Relaxed crystal structures

Zn2Ge3O8 (P4332), relaxed in HSE06:
{"group": "P4_332", "cell": {"a": 8.228}, "sites": [["Zn", "8c", 0.003, 0.003, 0.003], ["Ge", "12d", 0.125, 0.3727, 0.8773], ["O", "8c", 0.3875, 0.3875, 0.3875], ["O", "24e", 0.0965, 0.1407, 0.3967]]}

Ca3Zn3Te2O12 (Ia-3d), relaxed in HSE06:
{"group": "Ia-3d", "cell": {"a": 12.599}, "sites": [["Ca", "24c", 0.125, 0, 0.25], ["Zn", "24d", 0.375, 0, 0.25], ["Te", "16a", 0, 0, 0], ["O", "96h", 0.0263, 0.0483, 0.6423]]}

Ba5Yb8Zn4O21 (I4/m), relaxed in HSE06:
{"group": "I4/m", "cell": {"a": 13.639, "c": 5.647}, "sites": [["Ba", "2a", 0, 0, 0], ["Ba", "8h", 0.1401, 0.4654, 0], ["Yb", "8h", 0.168, 0.7517, 0], ["Yb", "8h", 0.3584, 0.5886, 0], ["Zn", "8h", 0.0408, 0.2503, 0], ["O", "2b", 0, 0, 0.5], ["O", "8h", 0.0383, 0.6287, 0], ["O", "16i", 0.048, 0.8222, 0.2504], ["O", "16i", 0.1484, 0.2565, 0.249]]}
